Relaxed point defects in Ag2ZnSiS4 (Pc)

Each is one defect in a periodic cell, named by the atoms that it adds and removes. Nearby atoms may have rearranged, and its site needn't be the most stable one. Unless it was free, the lattice is the bulk crystal's, which may come from another functional.

Ag in place of one S atom (Ag17S31Si8Zn8, charge -2, atomic moments summing to 0.5 μB), relaxed in r2SCAN:
64
Lattice="-6.3658 6.5518 7.9215 6.3658 6.5518 -7.9215 -6.4869 6.5518 -7.9199" pbc="T T T"
S -2.286 14.34 -12.006
S 0.583 12.34 -11.884
S 0.718 8.892 -10.313
Zn -0.054 11.131 -10.036
Ag -3.534 15.213 -10.043
Ag 3.201 8.595 -9.769
S -2.369 11.132 -9.752
Ag -2.569 8.557 -9.163
Ag -5.037 7.549 -8.298
Ag -0.038 7.742 -8.179
S -5.345 11.731 -8.097
S 1.013 11.744 -8.084
Si -3.212 12.023 -8.009
S -5.356 18.181 -8.011
S -2.679 14.055 -7.93
S 4.019 7.254 -7.821
Zn -3.73 9.249 -6.895
Ag -2.276 7.175 -6.768
S -2.607 11.148 -6.166
Zn 3.246 8.572 -6.063
Ag -6.671 11.084 -5.974
Ag -6.6 17.517 -5.951
Ag -0.078 10.954 -5.889
Zn -3.364 14.838 -5.861
S 0.908 8.586 -5.786
S -5.818 8.696 -5.766
S -5.704 15.043 -5.82
S -2.123 7.973 -4.342
Ag -3.223 5.659 -4.055
Si -0.039 7.741 -4.071
Ag 3.134 5.46 -4.024
S 0.602 5.705 -3.953
Si -6.514 7.813 -4.015
S -2.162 14.178 -3.996
Si -6.507 14.324 -4
S -8.621 14.633 -3.966
Ag -3.454 11.976 -3.82
S 0.712 12.247 -3.828
S -5.952 12.268 -3.838
Ag -9.785 12.698 -2.95
S 0.709 2.301 -2.425
S 0.492 8.729 -2.248
S -5.828 8.775 -2.219
Zn -0.031 4.475 -2.087
Ag -3.316 8.456 -2.149
Zn -0.072 11.017 -1.973
Zn -6.501 11.019 -1.925
S -2.376 4.506 -1.843
S -2.409 10.907 -1.77
S -8.779 10.868 -1.61
Ag -0.074 7.413 -0.057
Ag -6.499 7.504 -0.097
S -5.344 11.872 -0.101
Si -3.216 5.288 -0.041
Si -3.204 11.87 -0.028
S -2.598 7.342 0.05
Si -9.511 11.692 0.282
S -2.619 10.773 1.724
S -2.66 4.335 1.751
Zn -3.289 8.52 1.943
Ag -6.597 10.946 1.919
S -9.066 10.443 1.998
S -5.621 8.495 2.073
Si -6.4 7.701 3.904

Ag in place of one Zn atom (Ag17S32Si8Zn7, charge -1), relaxed in r2SCAN:
64
Lattice="-6.3658 6.5518 7.9215 6.3658 6.5518 -7.9215 -6.4869 6.5518 -7.9199" pbc="T T T"
S -2.277 14.336 -12.007
Ag -3.29 12.008 -11.853
S 0.567 12.284 -11.825
S 0.549 8.796 -10.139
Zn -0.09 11.06 -9.966
Ag -3.405 15.186 -9.95
Ag -3.392 8.653 -9.921
Ag 3.045 8.653 -9.916
S -2.405 11.035 -9.664
S -5.363 11.81 -8.05
S 1.043 11.804 -8.075
S -5.357 18.329 -8.093
S -2.522 7.302 -7.994
S 3.799 7.372 -7.856
Ag -0.024 7.52 -7.881
Si -3.223 11.957 -7.914
S -2.588 14 -7.901
Ag -6.491 14.098 -7.907
S -2.598 11.04 -6.141
Ag -3.316 8.62 -6.032
Zn 3.149 8.597 -5.975
Ag -0.116 10.995 -5.975
Ag -6.583 11.056 -5.953
Zn -3.24 15.181 -6.027
Ag -6.533 17.576 -5.978
S -5.793 8.643 -5.773
S 0.827 8.601 -5.709
S -5.579 15.177 -5.749
S -8.557 14.432 -4.106
S -2.126 14.474 -4.108
Ag -3.259 5.536 -3.998
Si -6.508 7.759 -4.027
S -2.091 7.785 -4.006
Ag -9.661 12.118 -3.952
Si -6.427 14.325 -3.991
S 0.687 5.691 -3.879
Si -0.012 7.718 -3.939
Ag -3.251 12.173 -3.931
S -5.78 12.296 -3.891
S 0.649 12.287 -3.901
S -5.826 8.77 -2.254
S 0.606 2.226 -2.21
S 0.623 8.781 -2.19
Zn -6.444 11.022 -2.06
Zn -0.002 4.5 -2.017
Ag -3.316 8.662 -1.997
Zn -0.006 11.037 -2.048
S -8.768 10.961 -1.857
S -2.343 4.483 -1.787
S -2.347 11.047 -1.805
S -5.32 11.752 -0.152
Si -9.578 11.888 -0.115
Ag -0.022 0.948 0.002
Si -3.194 5.341 -0.038
Ag -6.417 7.57 -0.012
Si -3.196 11.889 -0.046
S -2.539 7.373 0.068
S -2.598 4.32 1.74
S -8.991 10.875 1.69
S -2.552 10.86 1.716
Zn -3.19 8.605 1.92
Ag -6.506 11.021 1.976
S -5.521 8.625 2.171
Si -6.367 7.769 3.929

Zn in place of one S atom (Ag16S31Si8Zn9, charge +2), relaxed in r2SCAN:
64
Lattice="-6.3658 6.5518 7.9215 6.3658 6.5518 -7.9215 -6.4869 6.5518 -7.9199" pbc="T T T"
S 0.51 12.036 -12.018
S -2.079 14.495 -12.003
Ag -3.274 12.255 -11.901
S 0.543 8.694 -10.149
Zn -0.203 10.873 -10.102
Ag -3.365 15.19 -9.963
Ag -3.411 8.65 -9.943
Ag 3.048 8.741 -9.947
S -2.486 11.059 -9.767
S -5.39 18.462 -8.174
S -5.413 11.866 -8.056
Si -3.279 11.925 -7.99
Ag -0.032 7.335 -7.856
S -2.559 7.41 -7.905
S 3.807 7.418 -7.905
S -2.616 13.967 -7.895
Ag -6.506 7.649 -7.818
Ag -6.592 17.444 -6.255
S -2.605 10.911 -6.234
Zn -3.226 8.659 -6.068
Ag -0.093 11.044 -6.065
Zn 3.211 8.599 -6.005
Ag -6.604 10.935 -6.023
Zn -3.268 15.2 -6.011
S 0.858 8.663 -5.829
S -5.595 15.152 -5.835
S -5.521 8.623 -5.667
S -2.126 7.861 -4.172
Si 0.018 7.804 -4.052
Ag -3.258 12.144 -4.051
Si -6.432 14.333 -4.076
S -8.562 14.46 -4.124
S -2.161 14.458 -4.106
Ag -3.349 5.606 -3.96
Si -6.341 7.585 -4.001
S -5.8 12.29 -3.981
S 0.642 12.353 -4.008
S 0.694 5.788 -3.916
Ag -9.692 12.182 -3.922
S 0.635 8.866 -2.298
S 0.586 2.258 -2.169
Zn 0.038 4.535 -2.059
Zn 0.015 11.132 -2.147
Zn -5.231 7.395 -1.873
Ag -2.871 8.669 -1.935
S -2.337 11.122 -1.873
Zn -6.612 11.794 -1.946
S -2.313 4.559 -1.839
S -8.756 11.054 -1.813
S -5.313 5.412 -0.414
Si -3.146 5.363 -0.076
Ag -0.051 7.644 -0.133
S -5.293 11.571 -0.141
Si -9.637 11.944 -0.074
Si -3.177 11.934 -0.081
S -2.61 7.432 0.119
Ag -6.608 7.28 0.646
S -2.639 4.359 1.716
S -9.062 10.916 1.708
S -2.576 10.951 1.711
Zn -3.231 8.733 1.988
Ag -6.623 11.189 2.003
S -5.548 8.805 2.254
Si -6.397 7.835 3.96

Zn in place of one S atom (Ag16S31Si8Zn9, charge +4), relaxed in r2SCAN:
64
Lattice="-6.3658 6.5518 7.9215 6.3658 6.5518 -7.9215 -6.4869 6.5518 -7.9199" pbc="T T T"
S 0.495 12.333 -11.922
S -2.321 14.445 -11.902
Ag -3.36 9.103 -10.457
S 0.49 8.854 -10.241
Zn -0.068 11.112 -10.03
Ag -3.215 15.65 -9.813
Ag 2.906 8.511 -9.714
S -2.375 11.192 -9.746
S -5.39 11.778 -8.123
S 1.056 11.772 -8.129
S -5.429 18.336 -8.072
Ag -6.431 7.634 -7.965
Ag 0.38 7.841 -8.008
Si -3.291 12.005 -8.025
Ag -6.513 14.031 -7.874
S -2.634 14.044 -7.901
S 3.917 7.29 -7.794
S -2.553 11.138 -6.193
Zn 3.224 8.581 -5.986
Ag -0.051 11.077 -6.02
Ag -6.594 11.164 -5.995
Ag -6.626 17.483 -5.985
Zn -3.323 14.797 -5.851
S -5.729 8.693 -5.756
S -5.595 15.156 -5.791
S 0.884 8.711 -5.739
Zn -3.573 9.262 -5.576
Zn -1.621 5.696 -5.082
S -2.129 7.839 -4.349
S -8.57 14.26 -4.167
Ag 3.159 5.487 -4.072
S 0.454 5.717 -4.024
Si -6.548 7.803 -3.974
Si 0.086 7.86 -3.99
S -5.689 12.294 -3.96
Si -6.447 14.287 -4.047
S -2.09 14.618 -3.958
Ag -3.178 12.349 -3.871
S 0.544 12.201 -3.848
Ag -3.577 5.975 -3.183
S 0.727 2.198 -2.213
S -5.849 8.783 -2.207
S 0.653 8.771 -2.184
Zn -6.262 11.059 -2.122
Zn -0.017 4.416 -2.039
Ag -3.344 8.654 -2.031
Zn -0.126 10.991 -2.024
S -8.658 11.463 -1.947
S -2.35 4.369 -1.8
S -2.426 10.994 -1.823
Si -9.836 11.175 -0.287
S -5.346 11.939 -0.189
Si -3.183 5.293 -0.066
S -2.521 7.327 -0.049
Ag -6.465 7.48 0.006
Si -3.2 11.846 -0.02
Ag -6.427 10.362 1.304
S -8.963 10.666 1.564
S -2.545 4.277 1.686
S -2.623 10.778 1.726
Zn -3.116 8.488 1.847
S -5.432 8.362 2.19
Ag -3.388 5.496 3.706
Si -6.357 7.7 3.983

Zn in place of one S atom (Ag16S31Si8Zn9, charge -2), loosely relaxed in r2SCAN:
64
Lattice="-6.3658 6.5518 7.9215 6.3658 6.5518 -7.9215 -6.4869 6.5518 -7.9199" pbc="T T T"
S -2.171 14.272 -12.025
S 0.664 12.243 -11.78
S 0.646 8.776 -10.167
Zn -0.066 11.005 -9.961
Ag -3.499 15.056 -10.029
Ag 3.139 8.612 -9.793
S -2.398 10.979 -9.684
Ag -3.779 8.79 -8.798
S -5.35 11.762 -8.11
S 1.063 11.78 -8.073
S -5.494 18.079 -8.099
Si -3.208 11.949 -7.965
Ag -6.236 7.418 -7.876
Ag 0.155 7.7 -7.909
Ag -6.517 14.027 -7.876
S -2.608 13.977 -7.933
S 3.952 7.26 -7.826
Zn -2.224 7.178 -7.654
Ag -0.662 5.622 -6.253
Zn -3.142 8.953 -6.31
Zn 3.303 8.567 -5.998
Ag -6.487 10.946 -5.974
Ag -0.147 11.052 -5.973
S -2.639 11.202 -6.049
Zn -3.305 14.973 -5.959
Ag -6.51 17.511 -5.867
S -5.551 8.591 -5.665
S -5.644 15.056 -5.71
S 1.011 8.768 -5.627
S -2.137 7.956 -4.273
Ag -3.121 5.561 -4.246
Si -0.009 7.753 -4.053
S -2.11 14.418 -4.056
S 0.599 5.696 -4.015
Ag 3.137 5.444 -3.935
Si -6.406 7.718 -3.945
Ag -9.608 12.115 -3.927
S 0.698 12.286 -3.901
Si -6.513 14.261 -3.939
S -8.625 14.475 -3.892
S -5.875 12.223 -3.838
Ag -3.376 12.25 -3.694
S 0.589 2.242 -2.24
S -5.805 8.71 -2.152
S 0.518 8.692 -2.215
Zn -0.024 4.501 -2.113
Ag -3.287 8.517 -2.093
Zn -0.038 10.979 -2.117
Zn -6.505 10.973 -1.952
S -2.367 4.531 -1.86
S -8.826 10.816 -1.887
S -2.334 10.93 -1.815
Si -3.171 5.334 -0.06
S -5.212 11.632 -0.133
Si -9.689 11.748 -0.107
Si -3.131 11.774 -0.025
S -2.565 7.374 0.099
Ag -6.424 7.551 0.121
S -9.065 10.603 1.645
S -2.515 4.31 1.7
S -2.508 10.781 1.767
Zn -3.218 8.531 2.043
S -5.54 8.711 2.191
Si -6.338 7.762 3.896

Zn in place of one S atom (Ag16S31Si8Zn9, charge -4), loosely relaxed in r2SCAN:
64
Lattice="-6.3658 6.5518 7.9215 6.3658 6.5518 -7.9215 -6.4869 6.5518 -7.9199" pbc="T T T"
S -2.238 14.322 -12.212
S 0.425 12.05 -12.042
Ag -3.386 12.147 -11.676
S 0.487 8.97 -10.28
Ag 2.935 8.703 -10.044
Ag -3.357 8.893 -9.931
Zn -0.016 12.741 -9.733
S -2.3 11.166 -9.6
Ag -6.142 14.061 -8.262
Ag -0.16 7.725 -8.226
S -5.452 18.252 -8.091
S -2.669 7.322 -7.962
S 3.795 7.361 -7.997
S -5.527 11.519 -8.032
S 1.15 11.492 -7.991
Si -3.418 11.886 -7.97
S -3.228 13.991 -7.894
S -2.733 10.884 -6.19
S -5.651 8.458 -6.148
Zn 3.059 8.494 -6.079
Zn -3.334 8.554 -6.102
Ag -6.649 17.279 -6.092
Ag -0.237 11.027 -5.961
Zn -3.348 15.244 -5.972
S 0.739 8.573 -5.921
S -5.684 14.987 -5.787
Ag -6.494 10.859 -5.716
Si -6.392 7.608 -4.281
S -2.152 7.998 -4.181
S -2.172 14.335 -4.162
Si -0.063 7.784 -4.123
S 0.567 5.721 -3.964
Ag -9.651 11.98 -3.969
S -8.628 14.345 -3.999
Ag -3.365 12.016 -3.899
S 0.621 12.262 -3.907
Si -6.459 14.287 -3.929
S -5.873 12.253 -3.749
Ag -3.791 6.434 -2.95
Zn -5.479 8.642 -2.489
S 0.777 8.8 -2.45
S 0.583 2.275 -2.314
Zn -0.132 4.55 -2.095
Zn -0.045 10.94 -2.072
Zn -6.362 10.711 -1.857
S -2.413 4.524 -1.785
S -8.839 10.952 -1.802
S -2.378 10.956 -1.766
Ag -8.019 8.295 -1.715
Ag -3.308 8.583 -1.303
Ag -0.069 0.887 -0.312
Ag -5.851 8.035 -0.062
Si -9.671 11.818 -0.089
S -5.366 11.983 -0.082
Si -3.253 11.896 -0.046
Si -3.152 5.241 0.104
S -2.18 7.135 0.414
S -2.654 10.888 1.748
S -2.524 4.143 1.81
S -9.095 10.927 1.766
Ag -6.596 10.962 1.871
Zn -3.108 8.585 1.976
S -5.461 8.662 2.249
Si -6.41 7.728 3.901

Zn in place of one S atom (Ag16S31Si8Zn9, charge +1, atomic moments summing to 0.6 μB), relaxed in r2SCAN:
64
Lattice="-6.3658 6.5518 7.9215 6.3658 6.5518 -7.9215 -6.4869 6.5518 -7.9199" pbc="T T T"
S -2.216 14.373 -12.097
S 0.55 12.163 -11.941
S 0.537 8.738 -10.164
Ag 3.034 8.689 -9.976
Zn -0.098 10.995 -10.045
Ag -3.325 15.186 -9.998
Ag -3.373 8.669 -9.941
S -2.421 11.052 -9.754
S 1.063 11.764 -8.157
S -5.37 11.838 -8.059
S -5.394 18.397 -8.143
Si -3.239 11.915 -7.995
S -2.579 7.396 -7.889
Ag -0.052 7.381 -7.906
S 3.792 7.405 -7.912
S -2.56 13.959 -7.905
S -2.614 10.889 -6.226
Ag -6.559 17.505 -6.109
Zn -3.264 8.628 -6.033
Zn 3.13 8.6 -6.031
Ag -6.565 10.943 -6.002
Ag -0.112 11.048 -6.023
Zn -3.229 15.193 -6.035
S -5.585 8.59 -5.799
S 0.795 8.629 -5.816
S -5.567 15.17 -5.813
Si -6.447 7.675 -4.064
S -2.161 7.908 -4.103
Ag -3.235 12.136 -4.058
Si -6.425 14.341 -4.067
S -8.555 14.441 -4.12
S -2.133 14.446 -4.128
Ag 3.163 5.536 -4.008
Si -0.02 7.788 -4.03
S -5.779 12.296 -3.964
S 0.656 12.322 -3.964
Ag -3.306 5.638 -3.894
S 0.646 5.765 -3.896
S 0.651 8.837 -2.286
S 0.619 2.259 -2.216
Zn -0.001 11.086 -2.119
Zn 0.008 4.526 -2.032
Zn -5.573 8.409 -1.918
S -2.35 11.109 -1.871
Zn -6.6 11.785 -1.933
S -2.324 4.498 -1.818
Ag -3.01 8.692 -1.827
S -8.751 11.058 -1.813
Si -3.168 5.316 -0.051
Ag 0.039 7.608 -0.094
S -5.303 11.625 -0.106
Si -9.641 11.926 -0.062
Si -3.174 11.924 -0.08
Ag -0.034 1.047 -0.035
S -2.484 7.329 0.15
Ag -6.444 7.353 0.35
S -2.583 4.298 1.727
S -9.057 10.918 1.723
S -2.558 10.891 1.681
Zn -3.203 8.647 1.929
Ag -6.61 11.105 2.025
S -5.521 8.738 2.214
Ag -3.181 5.579 3.92
Si -6.371 7.803 3.931

Zn in place of one S atom (Ag16S31Si8Zn9, charge +3, atomic moments summing to 0.6 μB), loosely relaxed in r2SCAN:
64
Lattice="-6.3658 6.5518 7.9215 6.3658 6.5518 -7.9215 -6.4869 6.5518 -7.9199" pbc="T T T"
S 0.463 12.361 -11.887
S -2.373 14.453 -11.906
Ag -3.364 9.021 -10.498
S 0.516 8.886 -10.288
Zn -0.105 11.122 -10.001
Ag 2.922 8.506 -9.751
Ag -3.4 15.448 -9.775
S -2.411 11.133 -9.737
Ag 0.414 7.785 -8.094
S -5.397 11.772 -8.094
S 1.034 11.773 -8.096
S -5.357 18.352 -8.107
Ag -6.379 7.584 -7.989
Si -3.286 11.95 -7.993
S -2.575 13.954 -7.868
S 3.934 7.319 -7.805
S -2.551 11.031 -6.191
Zn 3.186 8.597 -5.998
Ag -0.049 11.08 -5.95
Ag -6.635 11.166 -5.962
Ag -6.522 17.516 -6.041
Zn -3.25 14.888 -5.87
S -5.781 8.689 -5.756
S 0.833 8.667 -5.789
S -5.542 15.168 -5.83
Zn -3.609 9.181 -5.573
Zn -1.635 5.607 -5.113
S -2.184 7.762 -4.374
S -8.53 14.295 -4.269
Ag 3.133 5.477 -4.066
Si -6.416 14.316 -4.097
S 0.436 5.701 -4.028
Si -6.601 7.829 -3.961
Si 0.024 7.837 -4.034
S -5.678 12.32 -3.951
S -2.068 14.527 -3.963
Ag -9.682 11.963 -3.89
Ag -3.173 12.255 -3.899
S 0.644 12.21 -3.831
Ag -3.575 5.91 -3.188
S 0.721 2.213 -2.223
S 0.545 8.762 -2.234
S -5.919 8.879 -2.226
Ag -3.408 8.661 -2.07
Zn -6.458 11.169 -2.105
Zn -0.013 4.427 -2.032
Zn -0.107 11.05 -1.98
S -2.403 10.987 -1.814
S -2.347 4.356 -1.736
S -8.517 12.166 -1.624
Si -9.787 10.977 -0.475
S -5.303 11.907 -0.174
S -2.532 7.34 -0.089
Si -3.204 5.308 -0.016
Ag -6.4 7.535 -0.03
Ag -0.018 7.498 0.023
Si -3.172 11.866 -0.024
Ag -6.506 10.334 1.243
S -8.985 10.626 1.532
S -2.55 10.823 1.724
S -2.607 4.32 1.771
Zn -3.09 8.559 1.793
S -5.404 8.401 2.188
Si -6.322 7.688 3.968

Zn in place of one S atom (Ag16S31Si8Zn9, charge -1, atomic moments summing to 0.6 μB), relaxed in r2SCAN:
64
Lattice="-6.3658 6.5518 7.9215 6.3658 6.5518 -7.9215 -6.4869 6.5518 -7.9199" pbc="T T T"
S -2.182 14.302 -12.037
S 0.617 12.231 -11.841
S 0.587 8.772 -10.155
Zn -0.074 11.026 -9.987
Ag -3.501 15.058 -10.029
Ag 3.075 8.609 -9.795
S -2.403 11.024 -9.692
Ag -3.628 8.84 -8.844
S -5.353 11.782 -8.106
S 1.049 11.775 -8.088
S -5.403 18.185 -8.099
Si -3.215 11.976 -7.962
Ag -6.233 7.49 -7.899
Ag 0.237 7.615 -7.918
Ag -6.533 14.037 -7.856
S -2.603 14 -7.925
S 3.943 7.276 -7.831
Zn -2.236 7.175 -7.57
Zn -3.194 8.972 -6.272
Ag -0.546 5.335 -6.201
S -2.644 11.206 -6.054
Zn 3.269 8.58 -6.007
Ag -6.533 10.988 -5.995
Ag -0.142 11.074 -5.965
Ag -6.542 17.488 -5.969
Zn -3.288 14.94 -5.931
S -5.566 8.628 -5.687
S 0.939 8.72 -5.692
S -5.631 15.073 -5.705
S -2.148 7.89 -4.314
Ag -3.183 5.527 -4.118
Ag 3.144 5.466 -3.953
S 0.606 5.717 -3.977
Si -6.415 7.715 -3.976
Si -0.025 7.763 -4.039
Si -6.523 14.258 -3.954
S -2.097 14.428 -4.017
Ag -9.609 12.115 -3.941
S -5.856 12.227 -3.865
S 0.696 12.282 -3.886
S -8.633 14.477 -3.908
Ag -3.354 12.249 -3.695
S 0.653 2.243 -2.226
S -5.798 8.684 -2.175
S 0.514 8.721 -2.219
Zn -0.019 4.482 -2.092
Ag -3.273 8.515 -2.122
Zn -0.025 11.013 -2.072
Zn -6.484 10.927 -2.029
S -8.802 10.818 -1.879
S -2.36 4.502 -1.84
S -2.335 10.931 -1.795
S -5.251 11.689 -0.186
Si -3.186 5.336 -0.062
Si -9.594 11.69 -0.068
Si -3.139 11.802 -0.022
S -2.576 7.377 0.086
Ag -6.419 7.541 0.138
S -2.55 4.316 1.71
S -9.071 10.595 1.719
S -2.548 10.792 1.762
Zn -3.231 8.525 2.032
S -5.548 8.716 2.204
Si -6.326 7.762 3.921

Zn in place of one S atom (Ag16S31Si8Zn9, charge -3, atomic moments summing to 0.6 μB), loosely relaxed in r2SCAN:
64
Lattice="-6.3658 6.5518 7.9215 6.3658 6.5518 -7.9215 -6.4869 6.5518 -7.9199" pbc="T T T"
S -2.278 14.391 -12.182
S 0.404 12.141 -11.971
S 0.496 8.929 -10.223
Ag 2.954 8.671 -10.031
Ag -3.336 8.815 -9.906
Zn -0.399 12.657 -9.778
S -2.371 11.17 -9.639
Ag -0.141 7.667 -8.182
Ag -6.164 14.073 -8.204
S -5.413 18.223 -8.084
S 3.812 7.367 -7.966
S -5.547 11.514 -8.043
S 1.123 11.664 -7.994
Si -3.45 11.897 -7.966
S -2.648 7.301 -7.927
S -3.272 14.002 -7.9
S -5.672 8.452 -6.199
S -2.728 10.874 -6.218
Zn -3.35 8.546 -6.082
Zn 3.035 8.509 -6.078
Ag -0.223 11.004 -5.975
Ag -6.589 17.306 -6.037
S 0.714 8.578 -5.912
Zn -3.328 15.213 -5.949
Ag -6.527 10.854 -5.747
S -5.67 14.997 -5.726
Si -6.455 7.696 -4.334
S -2.145 14.329 -4.153
Si -0.074 7.801 -4.094
S -2.175 8.046 -4.134
S 0.538 5.736 -3.958
Ag -9.646 11.949 -3.96
S -8.61 14.306 -3.995
Ag 3.079 5.619 -3.852
Ag -3.314 12.011 -3.928
S 0.643 12.254 -3.918
Si -6.446 14.265 -3.888
S -5.837 12.21 -3.768
Ag -3.769 6.362 -3.035
Zn -5.513 8.659 -2.512
S 0.781 8.796 -2.427
S 0.613 2.284 -2.347
Zn -0.146 4.54 -2.107
Zn -0.009 10.945 -2.082
S -2.432 4.513 -1.787
Zn -6.338 10.835 -1.835
S -8.779 10.946 -1.781
S -2.341 10.993 -1.761
Ag -7.991 8.425 -1.598
Ag -3.299 8.641 -1.427
Ag -0.046 0.85 -0.386
Ag -5.736 7.781 -0.141
Si -9.638 11.796 -0.045
S -5.331 11.934 -0.044
Si -3.207 11.896 -0.027
Si -3.155 5.287 0.082
S -2.215 7.205 0.335
S -2.551 4.172 1.784
S -9.075 10.901 1.8
S -2.605 10.886 1.769
Ag -6.579 10.932 1.917
Zn -3.102 8.585 1.998
S -5.46 8.624 2.182
Si -6.377 7.725 3.873

Zn in place of one Ag atom (Ag15S32Si8Zn9, charge +1), loosely relaxed in r2SCAN:
64
Lattice="-6.3658 6.5518 7.9215 6.3658 6.5518 -7.9215 -6.4869 6.5518 -7.9199" pbc="T T T"
S -2.256 14.474 -11.921
S 0.553 12.29 -11.811
S 0.554 8.775 -10.147
Ag 3.062 8.623 -9.928
Ag -3.399 8.651 -9.933
Zn -0.071 11.031 -9.947
Zn -3.3 15.24 -9.943
S -2.421 11.041 -9.753
S -5.415 11.81 -8.1
S 1.032 11.811 -8.062
Si -3.293 11.906 -8.027
S -2.68 14.016 -7.992
S -5.41 18.335 -8.03
S -2.605 7.347 -7.884
Ag -0.065 7.538 -7.937
Ag -6.487 7.564 -7.903
S 3.832 7.37 -7.834
S -2.654 10.931 -6.233
Zn -3.243 8.63 -6.016
Zn 3.142 8.622 -6.006
Ag -6.559 11.008 -5.98
Ag -0.156 11.028 -5.968
Zn -3.273 15.198 -6
Ag -6.583 17.535 -5.93
S 0.825 8.632 -5.78
S -5.602 15.16 -5.756
S -5.608 8.621 -5.716
S -2.084 7.931 -4.09
S -8.575 14.392 -4.094
S -2.153 14.389 -4.139
Ag 3.184 5.543 -4
Si 0.045 7.745 -4.023
Ag -9.663 12.089 -3.961
Si -6.444 14.302 -3.993
Ag -3.26 5.639 -3.931
S 0.652 5.712 -3.914
Si -6.433 7.772 -3.946
Ag -3.265 12.094 -3.932
S -5.8 12.263 -3.902
S 0.649 12.264 -3.901
S 0.587 2.22 -2.228
S -5.805 8.778 -2.182
S 0.806 8.783 -2.249
Zn -0.05 4.477 -2.062
Zn -6.431 11.029 -2.053
Ag -3.299 8.644 -1.98
Zn 0.01 11.061 -2.03
S -2.379 4.481 -1.813
S -8.83 10.916 -1.772
S -2.323 11.027 -1.788
S -5.324 11.786 -0.156
Si -3.2 5.343 -0.044
Ag -6.473 7.553 0.023
Ag -0.012 7.577 -0.014
Si -9.656 11.878 -0.001
Si -3.189 11.889 -0.035
S -2.532 7.372 0.068
S -2.57 4.316 1.73
S -2.585 10.857 1.739
S -9.003 10.895 1.77
Zn -3.208 8.589 1.932
Ag -6.495 10.991 1.943
S -5.544 8.607 2.164
Si -6.386 7.744 3.917

Zn in place of one Si atom (Ag16S32Si7Zn9, charge -2), relaxed in r2SCAN:
64
Lattice="-6.3658 6.5518 7.9215 6.3658 6.5518 -7.9215 -6.4869 6.5518 -7.9199" pbc="T T T"
S -2.366 14.404 -12.011
S 0.633 12.107 -11.847
S 0.559 8.716 -10.129
Zn -0.016 11.01 -10.029
Ag 3.061 8.642 -9.918
Ag -3.373 8.652 -9.917
Ag -3.434 15.216 -9.948
S -2.385 11.022 -9.704
S -5.365 11.825 -8.078
S 1.046 11.786 -8.077
S -5.382 18.317 -8.068
Si -3.234 11.909 -7.971
S -2.59 7.36 -7.876
Ag -6.477 7.544 -7.891
Ag -0.088 7.589 -7.901
S -2.599 13.944 -7.88
Ag -6.493 14.104 -7.908
S 3.832 7.404 -7.841
S -2.603 10.903 -6.195
Zn -3.325 8.635 -6.049
Ag -6.56 10.954 -5.969
Ag -0.119 11.06 -5.968
Zn -3.244 15.164 -6.023
Ag -6.569 17.546 -5.957
Zn 3.12 8.587 -5.927
S -5.55 8.672 -5.897
S 0.772 8.651 -5.756
S -5.573 15.124 -5.746
S -2.178 7.855 -4.141
S -8.557 14.424 -4.113
S -2.131 14.415 -4.114
Zn -6.441 7.742 -3.997
Si -0.061 7.762 -4.011
Ag -9.645 12.094 -3.961
Ag -3.284 12.101 -3.977
Si -6.422 14.273 -3.99
Ag -3.273 5.547 -3.918
Ag 3.169 5.568 -3.944
S 0.603 5.725 -3.905
S -5.818 12.238 -3.884
S 0.658 12.288 -3.887
S 0.609 2.232 -2.225
S 0.542 8.787 -2.227
S -5.769 8.835 -2.085
Zn -0.005 4.502 -2.025
Ag -3.32 8.695 -2.037
Zn -6.401 10.981 -1.974
Zn -0.025 11.059 -2.033
S -2.331 4.472 -1.765
S -8.772 11.039 -1.799
S -2.35 11.086 -1.795
Si -9.617 11.887 -0.055
S -5.314 11.88 -0.108
Si -3.198 5.345 -0.024
S -2.533 7.377 0.041
Ag -6.418 7.594 -0.023
Si -3.191 11.935 -0.028
S -2.588 4.322 1.738
S -8.985 10.868 1.717
S -2.575 10.866 1.718
Zn -3.178 8.611 1.891
Ag -6.487 10.985 1.942
S -5.516 8.606 2.174
Si -6.365 7.766 3.927

Zn in place of one Si atom (Ag16S32Si7Zn9, charge -1, atomic moments summing to 0.8 μB), relaxed in r2SCAN:
64
Lattice="-6.3658 6.5518 7.9215 6.3658 6.5518 -7.9215 -6.4869 6.5518 -7.9199" pbc="T T T"
S -2.371 14.377 -12.004
S 0.613 12.119 -11.866
S 0.564 8.724 -10.142
Zn -0.008 11.021 -10.019
Ag 3.067 8.642 -9.914
Ag -3.375 8.668 -9.915
Ag -3.417 15.223 -9.944
S -2.376 11.033 -9.706
S -5.372 11.822 -8.077
S 1.046 11.785 -8.072
S -5.392 18.34 -8.056
Si -3.236 11.907 -7.967
S -2.588 7.364 -7.883
Ag -6.479 7.549 -7.903
Ag -0.077 7.587 -7.911
S -2.599 13.941 -7.882
S 3.828 7.405 -7.83
S -2.61 10.899 -6.192
Zn -3.308 8.638 -6.053
Ag -6.547 10.961 -5.977
Ag -0.121 11.063 -5.964
Zn -3.228 15.162 -6.018
Ag -6.544 17.471 -5.951
Zn 3.113 8.597 -5.926
S -5.554 8.673 -5.908
S 0.771 8.653 -5.762
S -5.565 15.107 -5.749
S -2.18 7.853 -4.137
S -8.566 14.425 -4.109
S -2.134 14.413 -4.109
Zn -6.45 7.77 -4.01
Si -0.059 7.769 -4.012
Ag -9.652 12.104 -3.958
Ag -3.278 12.106 -3.974
Si -6.436 14.269 -3.992
Ag 3.168 5.535 -3.945
Ag -3.29 5.556 -3.933
S 0.603 5.733 -3.904
S -5.815 12.229 -3.886
S 0.657 12.285 -3.886
S 0.609 2.236 -2.227
S 0.55 8.79 -2.225
S -5.771 8.816 -2.084
Zn -0.013 4.501 -2.03
Ag -3.314 8.704 -2.032
Zn -6.411 10.976 -1.978
Zn -0.027 11.063 -2.031
S -2.339 4.478 -1.78
S -8.778 11.033 -1.797
S -2.354 11.082 -1.79
S -5.321 11.868 -0.117
Si -3.194 5.343 -0.03
S -2.534 7.378 0.048
Ag -0.004 7.549 0
Ag -6.416 7.583 -0.008
Si -9.619 11.892 -0.046
Si -3.193 11.934 -0.025
S -2.579 4.323 1.741
S -8.985 10.872 1.726
S -2.562 10.878 1.729
Zn -3.183 8.613 1.897
Ag -6.48 10.988 1.948
S -5.52 8.609 2.174
Si -6.368 7.763 3.927
